Relaxed structures from a DFT study of a regular Si-N bond near the interface of nitrided SiO2 on 4H-SiC(11-20)

They can include metastable forms and reference structures, such as a clean host or a free molecule. Learned potentials proposed many of the starting structures, and made any amorphous part.

A reaction's end (C68H6N12O61Si107), relaxed in r2SCAN:
254
Lattice="10.6618 0 0 0 10.0772 0 0.2082 1.0451 27.3764" pbc="T T T"
Si 2.634 0.169 0.593
C 2.723 2.13 0.553
Si 0.948 2.881 0.629
Si 8.014 0.397 0.73
Si 9.952 5.386 0.678
Si 6.196 7.814 0.705
C 6.301 9.687 0.696
Si 6.267 2.852 0.775
N 0.876 4.643 0.849
Si 4.586 5.284 0.769
Si 0.934 7.841 0.766
N 1.004 9.604 0.845
N 7.852 2.148 0.902
N 6.211 4.605 0.889
N 4.621 7.037 0.899
N 10.008 7.136 0.894
C 0.04 2.128 2.126
C 8.932 4.668 2.118
C 7.202 7.171 2.147
C 3.616 9.659 2.122
Si 0.073 0.239 2.166
Si 5.373 0.263 2.193
C 5.345 2.146 2.237
Si 3.58 2.745 2.195
Si 8.91 2.777 2.169
C 3.581 4.642 2.213
Si 1.818 5.273 2.199
Si 7.162 5.284 2.191
C 1.872 7.154 2.216
Si 3.643 7.753 2.201
Si 8.977 7.799 2.177
C 8.96 9.7 2.158
Si 2.716 0.22 3.705
Si 8.066 0.249 3.731
C 2.691 2.119 3.72
C 8.061 2.152 3.744
Si 0.915 2.753 3.717
C 0.932 4.646 3.744
Si 9.819 5.284 3.722
C 9.827 7.184 3.746
Si 6.295 7.8 3.726
C 0.935 9.688 3.735
C 6.282 9.692 3.722
Si 6.268 2.768 3.755
C 6.282 4.662 3.751
Si 4.491 5.275 3.756
C 4.513 7.176 3.759
Si 0.954 7.795 3.75
Si 0.056 0.241 5.278
Si 5.389 0.241 5.265
C 0.046 2.135 5.27
C 5.377 2.136 5.279
Si 3.595 2.752 5.269
Si 8.935 2.764 5.283
C 3.599 4.642 5.285
C 8.935 4.653 5.269
Si 1.822 5.275 5.282
Si 7.16 5.285 5.282
C 1.836 7.172 5.285
C 7.171 7.179 5.268
Si 3.615 7.798 5.284
Si 8.945 7.802 5.281
C 3.609 9.688 5.258
C 8.941 9.691 5.274
C 2.711 2.135 6.815
C 8.043 2.141 6.822
Si 0.935 2.759 6.814
Si 6.265 2.764 6.813
C 0.937 4.648 6.822
C 6.269 4.653 6.817
Si 4.491 5.279 6.82
Si 9.826 5.283 6.813
C 4.498 7.176 6.821
C 9.831 7.177 6.819
Si 0.945 7.799 6.819
Si 6.275 7.803 6.804
C 0.941 9.688 6.822
C 6.271 9.69 6.805
Si 2.716 10.319 6.809
Si 8.049 10.323 6.813
C 5.374 2.141 8.341
Si 7.159 5.286 8.348
C 7.165 7.179 8.335
Si 5.381 10.324 8.34
C 10.709 2.137 8.355
Si 3.597 2.76 8.361
Si 8.932 2.763 8.362
C 3.6 4.649 8.358
C 8.935 4.652 8.355
Si 1.824 5.28 8.361
C 1.832 7.175 8.353
Si 3.607 7.802 8.356
Si 8.941 7.802 8.353
C 3.603 9.692 8.353
C 8.938 9.69 8.352
Si 10.714 10.32 8.367
C 2.704 2.139 9.912
C 8.037 2.142 9.902
Si 0.926 2.756 9.903
Si 6.259 2.768 9.874
C 0.937 4.646 9.902
C 6.268 4.657 9.884
Si 4.489 5.282 9.888
Si 9.825 5.28 9.897
C 4.5 7.18 9.893
C 9.834 7.176 9.89
Si 0.948 7.798 9.892
Si 6.28 7.806 9.868
C 0.94 9.686 9.917
C 6.27 9.693 9.87
Si 2.714 10.321 9.902
Si 8.05 10.323 9.891
C 10.695 2.125 11.438
C 5.373 2.153 11.394
C 8.932 4.65 11.442
C 3.6 4.651 11.438
Si 1.815 5.279 11.448
Si 7.166 5.294 11.409
C 1.833 7.18 11.419
C 7.177 7.191 11.391
Si 3.612 7.81 11.429
Si 8.962 7.807 11.428
C 3.599 9.701 11.447
C 8.933 9.699 11.434
Si 5.386 10.332 11.401
Si 3.586 2.753 11.467
Si 8.913 2.755 11.454
Si 10.713 10.304 11.473
Si 4.539 5.323 12.899
Si 6.298 7.821 12.93
C 6.282 9.707 12.939
C 8.001 2.145 13.025
Si 0.88 2.722 13.001
Si 6.219 2.772 12.957
C 0.916 4.627 12.989
C 6.279 4.668 12.967
Si 9.83 5.297 12.975
C 4.549 7.186 12.969
C 9.868 7.183 12.989
Si 0.996 7.762 13.009
Si 2.701 10.33 13.008
Si 8.05 10.322 12.989
C 2.662 2.14 13.05
C 0.942 9.669 13.084
N 5.19 2.136 14.199
N 2.025 7.04 14.241
N 7.264 7.157 14.234
N 10.542 2.011 14.333
N 3.669 4.688 14.326
N 8.972 9.611 14.333
Si 7.206 5.4 14.424
Si 8.856 7.861 14.429
Si 5.341 10.475 14.368
Si 8.947 2.783 14.532
Si 1.777 5.247 14.55
Si 3.574 7.789 14.452
C 3.652 9.657 14.478
Si 3.556 2.816 14.601
C 8.948 4.697 14.555
Si 10.57 10.324 14.551
H 4.13 5.046 15.168
O 1.965 3.593 15.267
H 3.143 9.998 15.389
H 1.208 3.103 15.618
O 6.349 10.174 15.593
H 8.371 2.282 15.799
O 6.398 4.957 15.765
O 0.722 5.505 15.812
O 9.394 7.21 15.828
O 4.209 7.236 15.862
Si 9.795 5.623 15.967
O 0.423 9.885 16.066
O 3.655 2.243 16.203
O 4.194 4.621 17.136
Si 5.779 5.031 17.241
Si 6.358 10.025 17.172
O 9.361 5.108 17.444
Si 4.63 7.563 17.392
Si 3.469 3.204 17.51
O 5.101 9.093 17.565
O 7.735 9.349 17.617
Si 0.506 9.932 17.702
O 5.835 6.548 17.779
O 6.342 1.385 17.863
O 1.956 3.426 18.013
O 0.333 1.402 18.117
O 6.5 3.988 18.227
O 1.943 9.431 18.259
O 3.399 7.313 18.409
O 10.063 9.083 18.542
O 4.295 2.626 18.785
Si 5.914 2.595 18.81
Si 0.938 2.616 18.98
Si 9.825 5.022 18.988
Si 8.518 9.241 19.016
O 0.392 6.047 19.287
Si 2.743 8.484 19.31
O 10.335 3.537 19.365
O 7.875 7.971 19.783
O 8.617 5.443 19.99
O 3.959 9.266 20.033
O 8.323 10.531 19.993
O 1.772 2.126 20.267
O 6.497 2.396 20.28
O 1.788 7.883 20.473
Si 0.644 6.779 20.717
Si 8.429 6.849 20.796
Si 7.278 1.178 21.004
O 9.898 7.414 21.226
Si 4.567 9.759 21.445
O 6.145 10.158 21.419
Si 2.34 1.81 21.733
O 3.733 1.012 21.795
O 1.019 5.693 21.865
O 7.468 6.63 22.065
O 8.106 1.894 22.203
O 1.173 0.953 22.47
O 4.325 8.572 22.517
O 2.655 3.142 22.607
O 9.714 4.069 22.655
O 7.034 4.2 22.944
Si 8.353 3.251 23.069
Si 0.194 5.139 23.15
Si 6.846 5.775 23.308
O 5.31 6.293 23.561
Si 4.95 7.875 23.832
O 10.169 6.341 23.957
O 6.4 8.531 24.05
Si 1.026 10.838 24.068
Si 2.333 3.385 24.176
O 1.245 4.561 24.223
O 10.141 10.712 24.446
O 1.919 9.586 24.52
O 8.602 2.794 24.611
O 7.688 5.967 24.687
O 1.647 2.063 24.807
O 8.891 8.246 25.036
O 7.57 10.519 25.019
O 3.62 3.729 25.073
Si 9.101 6.646 25.111
O 4.013 8.22 25.122
Si 8.906 1.326 25.209
Si 7.439 8.929 25.194
Si 2.858 9.168 25.766
Si 4.048 3.988 26.608
O 9.549 6.118 26.573
O 6.912 8.393 26.618
O 3.397 10.489 26.609
O 9.182 1.298 26.794
O 5.6 3.471 26.822
H 0.411 3.618 26.771
O 4.113 5.617 26.835
O 1.892 8.366 26.79
H 5.973 11.081 27.181

A reaction's end (C68H6N12O61Si107), relaxed in r2SCAN:
254
Lattice="10.6618 0 0 0 10.0772 0 0.2082 1.0451 27.3764" pbc="T T T"
Si 2.627 0.168 0.596
C 2.716 2.128 0.555
Si 0.94 2.879 0.63
Si 8.01 0.401 0.723
Si 9.943 5.384 0.685
Si 6.19 7.816 0.712
C 6.295 9.69 0.7
Si 6.26 2.852 0.779
Si 4.58 5.284 0.771
Si 0.927 7.84 0.77
N 0.997 9.603 0.848
N 7.845 2.151 0.906
N 0.868 4.641 0.851
N 6.204 4.605 0.894
N 4.616 7.036 0.904
N 10.002 7.135 0.9
C 0.033 2.126 2.128
C 8.925 4.666 2.124
C 3.61 9.657 2.126
Si 0.066 0.237 2.167
Si 5.367 0.263 2.196
C 5.339 2.145 2.241
Si 3.574 2.743 2.196
Si 8.903 2.776 2.173
C 3.574 4.64 2.214
Si 1.811 5.271 2.2
Si 7.156 5.283 2.194
C 1.866 7.152 2.219
C 7.196 7.17 2.152
Si 3.637 7.751 2.205
Si 8.971 7.798 2.179
C 8.953 9.699 2.154
Si 2.71 0.216 3.707
Si 8.059 0.246 3.73
C 2.684 2.116 3.721
C 8.054 2.149 3.746
Si 0.909 2.75 3.717
C 0.925 4.642 3.744
Si 9.812 5.281 3.724
C 9.821 7.182 3.747
Si 6.288 7.797 3.73
C 0.929 9.684 3.737
C 6.277 9.689 3.725
Si 6.261 2.765 3.758
C 6.275 4.659 3.755
Si 4.485 5.272 3.757
C 4.508 7.173 3.763
Si 0.948 7.792 3.752
Si 0.05 0.237 5.278
Si 5.384 0.237 5.268
C 0.04 2.13 5.271
C 5.371 2.132 5.284
Si 3.589 2.748 5.27
Si 8.928 2.759 5.285
C 3.594 4.638 5.285
C 8.928 4.648 5.27
Si 1.816 5.27 5.28
Si 7.154 5.28 5.286
C 1.831 7.168 5.286
C 7.165 7.175 5.272
Si 3.61 7.794 5.287
Si 8.939 7.798 5.282
C 3.604 9.683 5.261
C 8.935 9.686 5.274
C 2.705 2.129 6.815
C 8.037 2.134 6.823
Si 0.929 2.753 6.812
Si 6.259 2.758 6.818
C 0.931 4.642 6.818
C 6.263 4.646 6.821
Si 4.486 5.273 6.82
Si 9.819 5.277 6.812
C 4.493 7.17 6.825
C 9.825 7.171 6.817
Si 0.94 7.793 6.818
Si 6.269 7.796 6.808
C 0.936 9.682 6.823
C 6.266 9.684 6.808
Si 2.712 10.313 6.81
Si 8.044 10.316 6.813
C 5.369 2.133 8.349
C 7.16 7.171 8.341
Si 8.936 7.793 8.349
Si 5.377 10.316 8.344
C 10.703 2.128 8.353
Si 3.593 2.754 8.358
Si 8.926 2.754 8.362
C 3.595 4.643 8.356
C 8.927 4.642 8.353
Si 1.819 5.273 8.352
Si 7.153 5.277 8.354
C 1.828 7.168 8.351
Si 3.603 7.795 8.359
C 3.599 9.684 8.354
C 8.933 9.682 8.353
Si 10.71 10.312 8.366
C 2.701 2.13 9.906
C 8.032 2.131 9.903
Si 0.921 2.747 9.896
Si 6.255 2.758 9.884
C 0.926 4.637 9.887
C 6.261 4.646 9.89
Si 4.487 5.275 9.889
Si 9.812 5.269 9.893
C 4.498 7.173 9.899
C 9.828 7.165 9.881
Si 0.944 7.789 9.887
Si 6.275 7.796 9.876
C 0.937 9.678 9.917
C 6.268 9.684 9.874
Si 2.713 10.311 9.903
Si 8.046 10.314 9.893
C 5.371 2.142 11.415
C 10.694 2.122 11.434
Si 3.582 2.758 11.449
C 8.912 4.635 11.44
C 3.607 4.651 11.426
Si 1.82 5.26 11.415
Si 7.139 5.28 11.429
C 1.837 7.168 11.414
C 7.164 7.176 11.405
Si 3.617 7.794 11.441
Si 8.952 7.794 11.414
C 3.601 9.69 11.45
C 8.93 9.685 11.435
Si 5.389 10.319 11.406
Si 8.909 2.74 11.456
Si 10.708 10.302 11.471
C 9.873 7.164 12.945
C 6.284 9.686 12.944
C 2.656 2.138 13.034
C 8.009 2.12 13.033
Si 0.878 2.712 13.003
Si 6.242 2.764 12.971
C 0.917 4.617 12.956
C 6.253 4.654 13.007
Si 4.471 5.28 12.986
Si 9.827 5.275 12.955
C 4.535 7.164 13.008
Si 0.978 7.785 12.966
Si 6.301 7.792 12.959
Si 2.698 10.331 13
Si 8.063 10.294 13.004
C 0.942 9.671 13.075
N 5.218 2.135 14.25
N 10.563 2 14.317
N 3.481 4.617 14.302
N 1.991 7.101 14.258
N 7.294 7.133 14.256
N 9.002 9.575 14.342
Si 1.867 5.343 14.386
Si 8.904 7.813 14.413
Si 5.348 10.45 14.37
Si 8.979 2.758 14.533
Si 3.636 2.863 14.464
C 8.98 4.659 14.547
Si 7.223 5.373 14.459
Si 3.586 7.818 14.474
C 3.647 9.682 14.478
Si 10.595 10.325 14.571
H 3.137 10.038 15.384
O 6.362 10.116 15.574
O 0.896 5.104 15.69
O 9.571 7.086 15.713
H 8.399 2.256 15.797
O 6.425 4.932 15.797
Si 9.965 5.498 15.923
O 4.151 7.33 15.921
O 3.148 2.511 15.993
O 0.47 9.896 16.073
H 1.302 7.499 16.165
O 4.127 4.681 17.14
O 1.047 7.479 17.099
Si 5.714 5.049 17.226
Si 6.433 10.029 17.158
Si 3.326 3.3 17.418
O 9.561 5.065 17.426
Si 4.652 7.621 17.433
H 1.721 6.939 17.529
O 5.171 9.133 17.62
O 7.813 9.354 17.59
Si 0.581 9.912 17.725
O 6.435 1.429 17.76
O 5.829 6.565 17.761
O 0.359 1.41 18.086
O 1.885 3.543 18.076
O 6.394 4.007 18.248
O 2.039 9.614 18.398
O 4.226 2.489 18.504
O 3.436 7.391 18.477
O 10.114 9.141 18.619
Si 5.835 2.564 18.712
Si 0.915 2.611 18.989
Si 9.895 5.005 19.007
Si 8.558 9.288 19.021
O 10.298 3.499 19.429
O 0.485 5.976 19.382
Si 2.791 8.577 19.387
O 7.907 8.028 19.798
O 8.638 5.494 19.915
O 8.271 10.592 19.952
O 4.042 9.294 20.102
O 6.312 2.326 20.22
O 1.786 2.132 20.265
O 1.812 7.924 20.502
Si 0.697 6.792 20.768
Si 8.456 6.871 20.771
Si 7.231 1.224 20.975
O 9.926 7.401 21.234
Si 4.598 9.807 21.521
O 6.178 10.188 21.53
Si 2.334 1.828 21.737
O 3.745 1.058 21.832
O 1.091 5.757 21.956
O 7.483 6.641 22.034
O 8.099 1.997 22.106
O 1.179 0.948 22.47
O 2.613 3.167 22.614
O 4.31 8.622 22.582
O 9.714 4.15 22.652
O 7.029 4.233 22.939
Si 8.36 3.302 23.036
Si 0.212 5.18 23.192
Si 6.856 5.81 23.289
O 5.316 6.314 23.551
Si 4.952 7.886 23.862
O 10.204 6.388 24
O 6.408 8.531 24.069
Si 1.031 10.827 24.067
Si 2.316 3.383 24.191
O 1.216 4.545 24.279
O 10.143 10.711 24.442
O 1.92 9.573 24.523
O 8.615 2.797 24.563
O 7.702 5.999 24.668
O 1.655 2.046 24.815
O 7.566 10.536 25.014
O 3.614 3.727 25.076
Si 9.105 6.673 25.127
O 8.9 8.274 25.069
Si 8.907 1.34 25.191
O 4.02 8.21 25.159
Si 7.443 8.946 25.206
Si 2.854 9.162 25.775
Si 4.042 3.986 26.61
O 9.526 6.119 26.588
O 6.909 8.404 26.627
O 3.392 10.485 26.616
O 9.172 1.322 26.78
O 5.594 3.47 26.826
H 0.402 3.613 26.775
O 4.108 5.615 26.838
O 1.884 8.362 26.797
H 5.964 11.079 27.185

A reaction's end (C68H6N12O61Si107), relaxed in r2SCAN:
254
Lattice="10.6618 0 0 0 10.0772 0 0.2082 1.0451 27.3764" pbc="T T T"
Si 2.627 0.168 0.596
C 2.717 2.128 0.555
Si 0.941 2.878 0.631
Si 8.01 0.4 0.723
Si 9.944 5.384 0.685
Si 6.19 7.816 0.712
C 6.295 9.689 0.699
Si 6.261 2.851 0.779
Si 4.58 5.283 0.771
Si 0.927 7.839 0.77
N 0.997 9.602 0.848
N 7.846 2.15 0.906
N 0.868 4.641 0.851
N 6.204 4.604 0.893
N 4.616 7.035 0.904
N 10.002 7.134 0.9
C 0.033 2.125 2.128
C 8.925 4.665 2.124
C 3.61 9.657 2.126
Si 0.066 0.236 2.167
Si 5.367 0.262 2.196
C 5.339 2.145 2.241
Si 3.574 2.742 2.196
Si 8.904 2.775 2.173
C 3.574 4.639 2.214
Si 1.811 5.27 2.2
Si 7.156 5.282 2.194
C 1.866 7.151 2.219
C 7.196 7.169 2.152
Si 3.637 7.75 2.205
Si 8.971 7.797 2.179
C 8.953 9.698 2.154
Si 2.71 0.216 3.707
Si 8.06 0.246 3.73
C 2.684 2.115 3.721
C 8.054 2.148 3.746
Si 0.909 2.749 3.717
C 0.925 4.642 3.745
Si 9.812 5.28 3.724
C 9.821 7.181 3.747
Si 6.289 7.796 3.73
C 0.929 9.684 3.737
C 6.277 9.688 3.725
Si 6.262 2.764 3.759
C 6.275 4.658 3.755
Si 4.485 5.271 3.757
C 4.508 7.172 3.763
Si 0.948 7.791 3.752
Si 0.05 0.236 5.278
Si 5.384 0.236 5.268
C 0.04 2.13 5.271
C 5.371 2.131 5.284
Si 3.589 2.747 5.27
Si 8.928 2.758 5.285
C 3.594 4.637 5.285
C 8.928 4.648 5.271
Si 1.816 5.269 5.28
Si 7.154 5.28 5.286
C 1.831 7.167 5.286
C 7.165 7.174 5.273
Si 3.61 7.793 5.287
Si 8.939 7.797 5.282
C 3.604 9.682 5.261
C 8.935 9.685 5.274
C 2.705 2.129 6.815
C 8.037 2.133 6.824
Si 0.929 2.752 6.812
Si 6.259 2.757 6.818
C 0.93 4.641 6.818
C 6.263 4.646 6.822
Si 4.486 5.273 6.82
Si 9.819 5.276 6.813
C 4.493 7.169 6.825
C 9.825 7.17 6.817
Si 0.94 7.793 6.818
Si 6.269 7.795 6.808
C 0.936 9.681 6.823
C 6.266 9.683 6.808
Si 2.712 10.312 6.81
Si 8.044 10.316 6.813
C 5.369 2.132 8.35
C 7.16 7.17 8.341
Si 8.936 7.793 8.35
Si 5.377 10.316 8.344
C 10.703 2.128 8.353
Si 3.593 2.754 8.359
Si 8.926 2.753 8.362
C 3.595 4.643 8.356
C 8.927 4.642 8.353
Si 1.819 5.272 8.353
Si 7.153 5.277 8.354
C 1.828 7.168 8.352
Si 3.603 7.794 8.36
C 3.599 9.684 8.354
C 8.934 9.682 8.353
Si 10.71 10.312 8.366
C 2.701 2.129 9.907
C 8.032 2.13 9.904
Si 0.921 2.747 9.897
Si 6.255 2.757 9.884
C 0.926 4.637 9.887
C 6.261 4.646 9.891
Si 4.487 5.275 9.889
Si 9.812 5.269 9.894
C 4.498 7.172 9.899
C 9.828 7.164 9.882
Si 0.944 7.789 9.887
Si 6.275 7.796 9.876
C 0.937 9.678 9.918
C 6.268 9.683 9.874
Si 2.713 10.31 9.903
Si 8.046 10.313 9.893
C 5.371 2.142 11.416
C 10.694 2.122 11.434
Si 3.582 2.758 11.45
C 3.607 4.65 11.426
C 8.912 4.634 11.44
Si 1.82 5.259 11.416
Si 7.139 5.279 11.43
C 1.837 7.167 11.415
C 7.164 7.176 11.405
Si 3.616 7.794 11.441
Si 8.952 7.793 11.415
C 8.931 9.685 11.435
Si 5.389 10.318 11.407
Si 8.909 2.74 11.456
C 3.601 9.69 11.45
Si 10.708 10.302 11.471
C 9.873 7.164 12.946
C 6.283 9.686 12.945
C 2.656 2.138 13.034
C 8.009 2.119 13.033
Si 0.878 2.712 13.004
Si 6.242 2.764 12.972
C 0.917 4.617 12.957
C 6.253 4.653 13.007
Si 4.471 5.28 12.986
Si 9.827 5.275 12.956
C 4.535 7.163 13.009
Si 0.978 7.784 12.966
Si 6.301 7.792 12.96
Si 2.698 10.33 13.001
Si 8.063 10.294 13.004
C 0.943 9.67 13.075
N 10.563 1.999 14.317
N 5.218 2.135 14.25
N 3.481 4.617 14.303
N 1.991 7.101 14.258
N 7.294 7.133 14.257
N 9.002 9.575 14.342
Si 1.867 5.343 14.387
Si 8.904 7.813 14.413
Si 5.348 10.45 14.37
Si 8.979 2.758 14.534
Si 3.637 2.863 14.465
C 8.98 4.659 14.547
Si 7.223 5.373 14.46
Si 3.587 7.817 14.475
C 3.647 9.681 14.479
Si 10.595 10.324 14.571
H 3.137 10.038 15.384
O 6.362 10.115 15.575
O 0.896 5.104 15.691
O 9.57 7.085 15.714
H 8.399 2.256 15.798
O 6.425 4.932 15.798
Si 9.965 5.498 15.924
O 4.151 7.329 15.922
O 3.149 2.511 15.994
O 0.47 9.896 16.074
H 1.304 7.503 16.163
O 4.127 4.681 17.141
O 1.048 7.483 17.098
Si 5.714 5.049 17.227
Si 6.433 10.028 17.159
Si 3.326 3.3 17.419
O 9.561 5.065 17.427
Si 4.652 7.621 17.433
H 1.72 6.941 17.528
O 5.171 9.133 17.62
O 7.813 9.353 17.591
Si 0.582 9.911 17.726
O 6.436 1.428 17.761
O 5.829 6.565 17.763
O 0.36 1.41 18.086
O 1.886 3.543 18.077
O 6.394 4.007 18.249
O 2.04 9.614 18.399
O 4.227 2.489 18.505
O 3.435 7.39 18.477
O 10.115 9.141 18.62
Si 5.836 2.564 18.712
Si 0.915 2.61 18.989
Si 9.896 5.005 19.008
Si 8.559 9.288 19.021
O 10.299 3.498 19.429
O 0.486 5.976 19.382
Si 2.792 8.577 19.387
O 7.908 8.027 19.799
O 8.639 5.493 19.917
O 8.271 10.591 19.953
O 4.043 9.293 20.102
O 6.313 2.326 20.221
O 1.787 2.13 20.265
O 1.813 7.924 20.503
Si 0.698 6.792 20.768
Si 8.456 6.87 20.772
Si 7.231 1.223 20.975
O 9.927 7.401 21.234
Si 4.599 9.806 21.522
O 6.179 10.187 21.53
Si 2.335 1.826 21.737
O 3.745 1.057 21.833
O 1.091 5.755 21.956
O 7.484 6.641 22.034
O 8.099 1.996 22.106
O 1.179 0.947 22.47
O 2.613 3.166 22.614
O 4.31 8.621 22.581
O 9.714 4.149 22.652
O 7.029 4.232 22.939
Si 8.36 3.301 23.036
Si 0.213 5.179 23.192
Si 6.856 5.809 23.289
O 5.316 6.313 23.551
Si 4.952 7.885 23.862
O 10.203 6.387 24
O 6.408 8.53 24.069
Si 1.031 10.827 24.067
Si 2.317 3.382 24.191
O 1.217 4.545 24.279
O 10.143 10.71 24.442
O 1.92 9.572 24.523
O 8.614 2.796 24.564
O 7.702 5.997 24.668
O 1.655 2.046 24.815
O 7.567 10.535 25.013
O 3.614 3.726 25.076
Si 9.105 6.672 25.126
O 8.899 8.273 25.068
Si 8.907 1.339 25.191
O 4.02 8.209 25.159
Si 7.443 8.946 25.206
Si 2.854 9.162 25.775
Si 4.042 3.985 26.61
O 9.526 6.119 26.588
O 6.909 8.403 26.626
O 3.392 10.485 26.616
O 9.172 1.321 26.78
O 5.594 3.469 26.826
H 0.402 3.613 26.775
O 4.108 5.614 26.838
O 1.884 8.361 26.797
H 5.964 11.079 27.185
